Relaxed structures: amorphous Ge35Sb29Se36

A learned potential made each cell by melting and quenching, and DFT then relaxed it at 0 K.

A cell of the glass, with its volume free (Ge34Sb28Se35), relaxed in r2SCAN+rVV10:
97
Lattice="13.9445 0 0 0 13.9445 0 0 0 13.9445" pbc="T T T"
Se 8.752 11.376 0.237
Ge 6.568 12.255 0.172
Sb 0.531 1.052 0.593
Ge 13.067 11.789 0.678
Sb 2.843 13.223 0.797
Se 8.442 1.718 0.9
Se 9.004 5.726 0.974
Ge 6.294 0.599 1.107
Ge 12.126 8.288 1.229
Sb 12.353 3.557 1.672
Sb 5.109 6.373 1.704
Se 11.539 13.675 1.687
Ge 3.09 9.286 1.757
Sb 1.404 6.404 1.862
Sb 7.322 8.335 1.871
Se 11.377 10.458 1.872
Ge 11.179 6.001 2.005
Sb 5.467 10.561 2.058
Se 1.703 11.293 2.166
Sb 2.898 3.34 2.303
Sb 8.666 3.584 2.79
Se 13.864 8.201 3.018
Ge 0.547 4.224 3.137
Sb 2.887 0.662 3.336
Ge 5.462 1.386 3.277
Sb 5.911 4.114 3.562
Ge 10.874 6.064 4.485
Se 9.51 9.716 4.563
Se 11.486 2.076 4.658
Se 9.131 13.257 4.725
Sb 7.302 8.246 4.752
Sb 5.605 11.11 4.945
Se 13.326 12.809 4.864
Ge 9.042 1.824 5.002
Se 3.296 6.684 4.999
Se 8.595 5.856 5.175
Sb 6.599 13.808 5.267
Sb 11.89 8.374 5.453
Ge 0.426 4.041 5.582
Se 1.892 10.024 5.609
Ge 3.069 12.255 5.686
Ge 11.903 4.179 5.833
Ge 4.095 8.673 6.307
Ge 12.424 11.119 6.298
Ge 12.812 0.677 6.366
Ge 9.905 11.426 6.357
Sb 1.493 1.734 6.491
Ge 1.723 5.88 6.554
Sb 4.207 2.95 6.735
Sb 8.236 3.057 7.28
Se 13.9 7.351 7.311
Se 6.254 6.85 7.883
Sb 10.153 8.201 7.891
Ge 1.124 9.445 7.858
Ge 10.749 3.784 7.988
Se 6.653 10.334 8.078
Se 3.361 12.723 8.173
Se 11.376 0.008 8.313
Sb 7.112 0.48 8.296
Ge 3.07 4.826 8.301
Ge 8.522 11.876 8.44
Se 3.185 8.528 8.667
Sb 13.464 11.443 8.829
Ge 0.657 2.155 9.026
Sb 4.436 1.42 9.129
Ge 12.117 2.136 9.235
Ge 10.641 5.918 9.226
Ge 7.648 8.421 9.348
Ge 4.985 5.774 9.544
Ge 11.469 9.799 9.586
Se 6.041 3.574 9.861
Se 1.537 4.16 9.997
Sb 4.454 11.117 10.077
Se 9.512 10.871 10.44
Se 1.182 0.339 10.522
Se 12.601 6.202 10.619
Se 8.852 5.434 10.721
Se 7.833 0.355 11.024
Se 11.772 2.238 11.605
Ge 12.033 8.382 11.574
Ge 4.764 6.798 11.808
Ge 5.736 13.054 11.812
Se 2.387 11.174 11.85
Se 12.115 12.383 12.043
Ge 13.379 0.502 12.151
Sb 7.194 2.773 12.156
Se 2.481 7.217 12.237
Se 5.628 9.006 12.256
Ge 10.5 5.598 12.626
Se 10.099 8.077 12.902
Sb 4.781 1.368 12.966
Ge 3.29 9.364 13.136
Se 13.656 8.831 13.308
Sb 2.101 3.243 13.449
Se 5.779 5.273 13.36
Sb 10.111 13.535 13.502
Sb 13.815 5.117 13.692

A cell of the glass, with its volume free (Ge36Sb30Se37), relaxed in r2SCAN+rVV10:
103
Lattice="14.3262 0 0 0 14.3262 0 0 0 14.3262" pbc="T T T"
Se 0.856 0.801 0.071
Sb 11.081 5.83 0.051
Se 0.861 4.926 0.421
Sb 11.292 14.221 0.375
Ge 1.201 12.291 0.611
Se 1.75 9.6 0.658
Se 12.652 2.584 0.837
Se 4.416 6.638 0.835
Ge 13.603 9.672 1.307
Sb 4.114 2.765 1.715
Se 8.927 2.75 1.651
Se 13.304 12.077 1.798
Ge 4.573 13.119 1.777
Ge 11.103 3.932 1.905
Sb 10.939 7.932 1.965
Se 5.093 10.779 1.979
Sb 7.336 4.952 2.056
Ge 1.86 1.363 2.203
Ge 8.515 12.987 2.546
Se 6.46 0.07 2.55
Ge 0.978 5.907 2.557
Ge 3.164 7.105 2.819
Sb 2.814 9.818 3.096
Ge 13.228 7.1 3.213
Se 2.732 13.637 3.229
Sb 13.956 2.037 3.6
Ge 9.266 6.289 3.575
Se 8.292 10.963 3.82
Sb 10.255 0.276 3.952
Ge 3.546 3.809 4.159
Se 14.134 9.163 4.216
Ge 1.092 4.165 4.302
Sb 11.572 10.012 4.273
Ge 5.978 11.618 4.398
Sb 10.674 4.209 4.588
Se 4.347 6.023 4.647
Se 5.162 9.346 5.025
Ge 12.465 6.047 5.273
Ge 11.533 12.558 5.255
Se 7.97 7.343 5.368
Sb 4.651 1.927 5.773
Sb 7.284 3.062 6.139
Sb 8.376 0.382 6.192
Sb 0.389 1.132 6.248
Ge 11.669 8.176 6.286
Sb 13.988 12.729 6.269
Sb 0.184 5.09 6.659
Sb 1.416 7.702 6.766
Se 10.202 11.811 7.074
Ge 9.489 7.579 7.19
Ge 4.78 10.181 7.194
Sb 3.567 13.33 7.344
Sb 12.461 2.549 7.445
Se 6.02 12.207 7.417
Se 2.545 10.861 7.504
Se 3.299 2.858 7.792
Sb 13.506 9.116 7.944
Ge 10.209 1.187 8.016
Se 5.323 8.188 8.305
Se 8.79 9.497 8.557
Se 9.639 5.71 8.689
Ge 6.811 2.893 8.787
Se 13.328 13.112 8.804
Ge 10.899 13.29 8.804
Se 5.877 5.114 8.93
Se 2.577 6.509 8.922
Ge 14.143 1.311 9.382
Ge 4.615 2.051 9.673
Ge 8.904 2.182 9.92
Sb 12.516 7.397 10.006
Ge 7.075 8.507 9.962
Ge 7.688 6.111 10.132
Sb 4.277 13.712 10.106
Ge 0.642 5.905 10.387
Ge 3.326 8.428 10.434
Ge 10.686 9.614 10.422
Se 7.831 0.141 10.765
Se 0.899 10.871 10.845
Se 1.028 3.665 11.084
Se 6.501 10.481 11.143
Sb 10.061 12.177 11.098
Se 1.905 14.25 11.108
Se 12.478 1.238 11.261
Sb 3.772 4.191 11.336
Ge 14.092 8.915 11.566
Sb 10.239 3.579 11.803
Se 5.052 7.081 11.759
Se 9.555 8.203 12.067
Se 1.493 7.376 12.235
Ge 12.198 13.421 12.241
Ge 7.97 4.907 12.267
Se 6.178 3.411 12.606
Ge 14.186 11.979 12.749
Sb 3.104 1.001 13.15
Sb 5.437 9.205 13.19
Se 12.676 10.031 13.194
Sb 7.281 0.439 13.318
Ge 9.572 1.759 13.706
Se 4.143 12.988 13.775
Ge 3.224 4.642 14.246
Sb 8.2 8.898 14.222
Ge 8.419 6.196 14.306
Sb 8.933 12.471 14.281

A cell of the glass, with its volume free (Ge34Sb28Se35), relaxed in r2SCAN+rVV10:
97
Lattice="13.8926 0 0 0 13.8926 0 0 0 13.8926" pbc="T T T"
Se 2.328 1.454 0.03
Ge 11.421 8.971 0.468
Sb 8.273 0.794 0.55
Ge 12.028 3.228 0.585
Se 5.659 6.485 0.716
Ge 10.489 11.301 0.734
Sb 8.025 3.595 0.907
Sb 9.687 6.966 0.87
Se 12.425 12.71 1.131
Se 7.244 9.945 1.249
Se 0.242 4.065 1.303
Se 13.454 8.528 1.639
Se 3.405 9.311 1.774
Sb 5.696 12.793 1.759
Ge 4.476 4.75 1.97
Ge 5.658 8.464 2.149
Ge 2.34 0.988 2.444
Se 1.723 12.556 2.546
Sb 10.297 3.145 2.626
Se 4.694 1.08 2.964
Ge 9.603 11.651 3.04
Sb 13.449 5.845 3.137
Ge 3.782 11.413 3.069
Sb 10.511 5.963 3.412
Sb 2.82 6.23 3.44
Sb 6.391 3.586 3.503
Sb 13.066 10.449 3.531
Ge 7.424 12.534 3.819
Se 10.77 13.647 3.803
Ge 5.217 7.236 4.249
Ge 1.594 2.701 4.336
Sb 10.4 9.448 4.322
Se 7.275 5.944 4.373
Se 13.14 3.515 4.702
Se 1.218 9.259 4.664
Ge 8.879 0.158 5.279
Se 6.86 10.761 5.306
Ge 2.454 4.703 5.633
Ge 4.401 11.123 5.743
Sb 9.88 2.629 5.909
Se 13 12.153 5.902
Se 1.744 0.968 6.107
Se 4.7 3.716 6.076
Se 13.2 6.945 6.205
Se 4.877 8.538 6.296
Se 5.65 0.228 6.512
Ge 11.079 10.669 6.679
Sb 0.961 10.577 6.878
Ge 3.861 1.632 7.004
Ge 12.423 4.752 7.002
Se 12.014 1.382 7.154
Ge 9.26 12.487 7.17
Sb 3.054 6.883 7.411
Sb 9.051 5.959 7.459
Se 8.194 3.508 7.68
Sb 12.893 8.715 8.103
Ge 5.201 12.148 8.062
Se 0.662 4.191 8.351
Ge 10.714 13.845 8.611
Ge 0.354 1.657 8.661
Sb 6.928 7.283 8.948
Sb 4.892 5.208 8.974
Ge 7.493 12.504 8.968
Se 9.338 9.638 9.302
Se 12.436 12.264 9.268
Se 3.401 1.733 9.397
Se 10.814 5.967 9.416
Sb 1.386 7.819 9.598
Se 1.699 12.392 9.712
Se 4.731 9.856 9.843
Ge 3.937 13.279 9.895
Se 7.248 0.918 10.05
Sb 9.771 1.893 10.245
Ge 2.412 10.167 10.408
Ge 13.592 4.954 10.617
Se 12.785 2.552 10.822
Ge 10.114 7.913 10.787
Ge 8.182 11.112 10.874
Se 4.371 6.289 11.298
Ge 12.094 11.485 11.496
Sb 7.726 7.112 11.778
Sb 12.437 8.79 11.862
Sb 8.713 4.395 12.03
Sb 2.312 4.964 12.136
Sb 5.967 10.209 12.236
Se 5.517 3.012 12.314
Ge 9.902 12.086 12.348
Ge 6.423 0.755 12.435
Ge 10.092 0.625 12.545
Sb 4.473 12.806 12.573
Se 2.034 10.392 12.718
Ge 12.426 1.268 12.946
Sb 0.037 12.898 12.87
Sb 11.261 5.328 12.96
Ge 3.479 8.395 13.233
Se 1.583 6.851 13.687
Ge 3.69 3.407 13.848

A cell of the glass, with its volume free (Ge36Sb30Se37), relaxed in r2SCAN+rVV10:
103
Lattice="14.2983 0 0 0 14.2983 0 0 0 14.2983" pbc="T T T"
Se 7.074 1.788 0.084
Se 11.988 12.125 0.089
Ge 4.116 0.364 0.4
Se 0.173 3.235 0.519
Sb 11.086 3.869 0.673
Ge 4.533 4.423 0.819
Se 1.7 14.013 0.822
Ge 12.127 6.451 1.007
Ge 8.53 4.8 1.085
Ge 1.149 5.198 1.546
Ge 8.903 9.266 1.467
Ge 6.615 3.441 1.714
Se 6.535 8.735 1.871
Se 14.006 9.634 2.043
Ge 5.856 11.345 1.997
Se 3.54 10.696 2.131
Ge 0.878 1.555 2.151
Ge 10.378 7.53 2.469
Se 5.318 13.983 2.467
Se 9.341 11.329 2.578
Ge 3.059 4.365 2.791
Se 13.667 6.136 2.776
Sb 12.969 0.227 2.906
Ge 11.201 2.33 2.902
Sb 8.921 0.912 3.141
Se 8.831 5.889 3.226
Ge 13.064 11.439 3.457
Sb 2.987 12.863 3.529
Ge 2.448 2.278 3.965
Ge 7.139 2.735 4.092
Sb 7.315 11.577 4.265
Se 3.653 5.916 4.54
Se 11.554 8.013 4.505
Sb 6.614 8.766 4.521
Se 0.92 11.249 4.71
Se 11.42 3.615 4.935
Sb 5.205 1.223 5.225
Se 0.702 3.565 5.196
Sb 3.824 9.463 5.254
Se 10.099 14.259 5.283
Ge 13.441 0.356 5.592
Se 4.334 11.985 5.697
Ge 12.12 10.686 5.841
Sb 8.476 4.259 5.974
Sb 9.508 8.251 6.11
Ge 11.494 1.678 6.324
Ge 2.387 4.794 6.327
Se 1.39 0.307 6.538
Se 9.791 10.814 6.558
Se 6.755 6.133 6.737
Se 0.719 8.018 6.805
Sb 7.319 0.128 6.893
Ge 0.976 12.142 7.063
Se 12.774 12.766 7.069
Sb 4.199 3.022 7.321
Ge 13.105 9.083 7.7
Se 8.101 2.482 7.911
Ge 4.351 9.167 7.958
Ge 11.037 7.791 8.235
Se 6.676 9.816 8.264
Ge 5.503 5.066 8.418
Ge 0.904 1.819 8.626
Sb 1.406 6.139 8.561
Se 5.493 13.858 8.674
Ge 12.93 4.506 8.85
Se 10.652 5.541 8.786
Sb 11.29 2.314 8.982
Ge 3.99 6.95 9.075
Sb 9.061 13.304 9.421
Se 13.19 0.747 9.809
Ge 3.935 2.244 9.871
Se 9.911 9.081 9.892
Sb 3.427 10.802 9.924
Sb 6.57 11.835 9.973
Se 2.34 0.485 10.124
Se 13.537 9.719 10.087
Sb 0.781 11.871 10.209
Sb 6.812 4.758 10.787
Se 11.067 12.402 10.778
Sb 2.532 4.249 11.048
Ge 0.499 7.719 11.051
Se 13.16 4.439 11.321
Ge 4.513 6.012 11.411
Ge 8.12 0.497 11.481
Sb 9.702 2.65 11.512
Sb 5.855 2.162 11.768
Sb 10.001 7.363 11.836
Ge 13.875 2.123 11.953
Sb 2.686 9.052 12.058
Se 6.829 9.866 12.686
Ge 10.168 11.709 12.877
Se 4.627 13 12.916
Sb 12.738 7.871 13.02
Sb 1.387 11.359 13.049
Sb 11.47 1.452 13.349
Ge 9.142 9.48 13.284
Sb 3.311 2.688 13.401
Se 7.835 6.375 13.842
Ge 6.51 11.945 13.943
Sb 8.629 13.607 13.876
Sb 4.439 6.874 13.993
Se 1.748 6.699 14.086
Ge 13.467 10.258 14.12

A cell of the glass, with its volume free (Ge34Sb28Se35), relaxed in r2SCAN+rVV10:
97
Lattice="14.0345 0 0 0 14.0345 0 0 0 14.0345" pbc="T T T"
Se 8.109 13.995 0.021
Se 11.625 13.056 0.144
Ge 1.605 12.734 0.234
Ge 1.918 3.179 0.421
Ge 12.264 3.891 0.445
Se 2.374 7.624 0.798
Ge 6.404 8.966 0.817
Sb 10.219 1.167 0.896
Se 7.742 3.311 1.304
Sb 8.7 10.152 1.523
Sb 13.855 2.205 1.711
Sb 4.205 3.203 1.75
Ge 9.092 5.276 1.808
Se 12.211 7.878 1.825
Se 5.173 13.148 2.179
Se 11.213 4.494 2.499
Sb 0.325 10.409 2.514
Sb 7.676 13.427 2.527
Se 1.637 12.629 2.627
Ge 5.47 6.257 2.791
Se 5.032 8.779 2.881
Se 0.866 5.394 3.108
Sb 11.725 11.505 3.099
Ge 7.565 2.008 3.319
Ge 3.873 0.887 3.379
Ge 7.886 6.247 3.728
Ge 2.769 4.122 3.814
Ge 11.369 8.908 3.834
Sb 8.727 8.769 4.063
Se 5.603 2.123 4.675
Se 9.334 2.551 4.837
Sb 6.157 10.634 4.872
Se 4.35 5.633 5.023
Ge 0.576 6.372 5.257
Se 0.611 10.049 5.253
Se 4.14 12.206 5.439
Ge 12.319 7.304 5.495
Ge 12.879 11.782 5.49
Se 2.009 2.649 5.555
Ge 8.867 4.838 5.605
Sb 2.857 7.737 5.592
Se 12.398 3.451 5.706
Se 0.469 13.596 5.762
Se 8.429 12.171 6.185
Ge 0.459 4.21 6.513
Ge 11.158 5.349 6.536
Ge 2.113 11.742 6.741
Sb 7.635 0.607 6.99
Se 11.38 0.188 7.172
Sb 5.9 8.79 7.154
Se 7.192 4.477 7.344
Sb 8.732 8.402 7.393
Ge 11.499 11.773 7.623
Se 12.546 8.416 7.67
Se 2.658 6.887 8.039
Ge 13.813 0.258 8.122
Ge 9.148 10.997 8.28
Sb 3.007 0.269 8.383
Sb 4.351 2.838 8.49
Ge 1.101 8.822 8.518
Sb 5.686 13.356 8.721
Ge 9.713 0.995 8.812
Se 0.266 3.62 8.827
Se 10.574 3.238 8.877
Sb 11.963 6.227 9.025
Se 13.6 11.788 9.012
Ge 5.614 10.705 9.075
Ge 8.617 4.599 9.268
Se 3.283 10.635 9.847
Ge 2.365 4.056 9.972
Sb 9.144 7.131 10.01
Ge 8.27 12.426 10.35
Se 0.39 7.768 10.631
Ge 2.805 12.908 10.68
Ge 5.79 2.305 10.75
Sb 5.989 7.232 10.833
Se 10.198 13.832 10.807
Ge 2.621 6.554 10.921
Se 7.755 3.582 11.209
Ge 0.418 12.494 11.177
Ge 6.432 9.813 11.269
Ge 6.219 13.904 11.298
Se 13.632 0.705 11.609
Se 8.709 10.476 11.772
Sb 2.415 2.151 12.047
Se 4.64 3.52 12.499
Sb 2.818 9.128 12.62
Se 10.798 2.761 12.98
Sb 3.962 13.738 12.994
Se 13.028 5.663 13.058
Sb 0.321 10.599 13.13
Sb 9.316 6.289 13.348
Sb 1.574 5.648 13.382
Sb 5.091 10.786 13.386
Sb 6.459 6.56 13.574
Ge 13.693 0.201 13.988
Sb 10.644 8.795 13.96

A cell of the glass, with its volume free (Ge36Sb30Se37), relaxed in r2SCAN+rVV10:
103
Lattice="14.3305 0 0 0 14.3305 0 0 0 14.3305" pbc="T T T"
Se 11.054 6.441 0.109
Se 0.936 5.723 0.327
Sb 9.519 13.604 0.614
Ge 5.829 1.889 0.664
Se 10.325 3.294 0.791
Ge 8.665 6.666 0.806
Se 13.307 0.387 0.863
Sb 6.622 13.658 0.911
Ge 11.297 8.631 0.961
Sb 4.003 11.894 1.034
Sb 3.181 2.067 1.244
Ge 0.768 7.778 1.503
Se 8.999 9.043 1.459
Sb 14.093 11.191 2.056
Ge 9.336 1.504 2.151
Ge 4.982 7.595 2.215
Sb 13.01 4.267 2.371
Sb 4.459 5.005 2.638
Sb 6.883 3.267 2.742
Ge 2.749 8.398 2.824
Ge 13.457 1.652 2.892
Ge 2.352 10.82 2.856
Sb 13.024 8.638 3.048
Se 6.438 11.018 3.071
Sb 8.715 5.424 3.523
Se 10.394 11.203 3.509
Sb 3.759 0.585 3.62
Ge 11.232 0.961 3.705
Se 0.464 5.286 4.039
Sb 6.36 8.654 4.244
Ge 11.077 4.259 4.269
Ge 8.222 11.7 4.442
Se 13.797 12.649 4.389
Se 7.932 14.063 4.602
Ge 11.391 13.039 4.727
Sb 1.197 1.326 4.814
Se 2.434 7.674 5.11
Sb 5.625 2.221 5.182
Sb 3.255 11.757 5.209
Ge 1.882 3.836 5.387
Sb 4.433 4.816 5.484
Se 11.049 2.324 5.684
Se 11.713 5.912 5.933
Sb 10.041 8.959 5.869
Sb 7.565 6.043 6.019
Ge 0.765 11.321 6.118
Sb 14.076 8.912 6.224
Sb 4.236 9.18 6.192
Se 8.157 10.652 6.567
Ge 8.641 14.238 6.895
Se 10.854 13.321 7.043
Se 11.954 10.221 7.056
Ge 14.151 5.894 7.17
Ge 0.583 0.58 7.571
Se 8.345 2.135 7.694
Se 1.19 3.959 7.715
Sb 9.809 5.284 7.674
Se 0.043 12.573 8.027
Se 6.967 13.23 8.264
Se 10.021 7.843 8.407
Se 2.986 0.131 8.467
Sb 4.416 2.36 8.919
Se 6.461 9.338 9.015
Ge 6.808 1.09 9.243
Se 4.549 6.124 9.244
Sb 1.05 7.927 9.288
Se 3.053 9.928 9.325
Ge 13.521 1.872 9.442
Se 12.972 6.223 9.39
Se 11.314 0.93 9.494
Sb 6.918 5.264 9.592
Ge 7.969 7.753 9.726
Se 9.927 11.568 10.22
Ge 4.709 8.338 10.518
Se 13.982 9.864 10.488
Ge 2.223 13.46 10.65
Ge 13.236 4.339 10.968
Ge 11.07 13.499 11.085
Ge 0.139 0.436 11.288
Ge 2.014 10.945 11.335
Se 10.865 4.258 11.494
Se 1.921 6.855 11.524
Ge 7.583 0.97 11.601
Sb 3.806 2.723 11.733
Se 6.198 11.344 11.756
Se 8.925 8.127 11.878
Se 13.169 12.873 11.98
Ge 3.826 0.094 12.22
Ge 14.152 6.255 12.544
Sb 9.009 10.672 12.473
Ge 9.776 0.519 12.648
Sb 7.351 5.177 12.556
Ge 13.553 8.779 12.641
Ge 6.105 13.583 12.618
Ge 6.314 2.753 12.688
Ge 11.256 2.469 13.018
Sb 4.311 9.944 13.16
Se 5.042 6.065 13.263
Sb 13.966 2.178 13.376
Se 11.745 10.226 13.486
Se 1.012 9.571 14.172
Ge 6.062 8.067 14.321
Sb 2.276 13.887 14.309
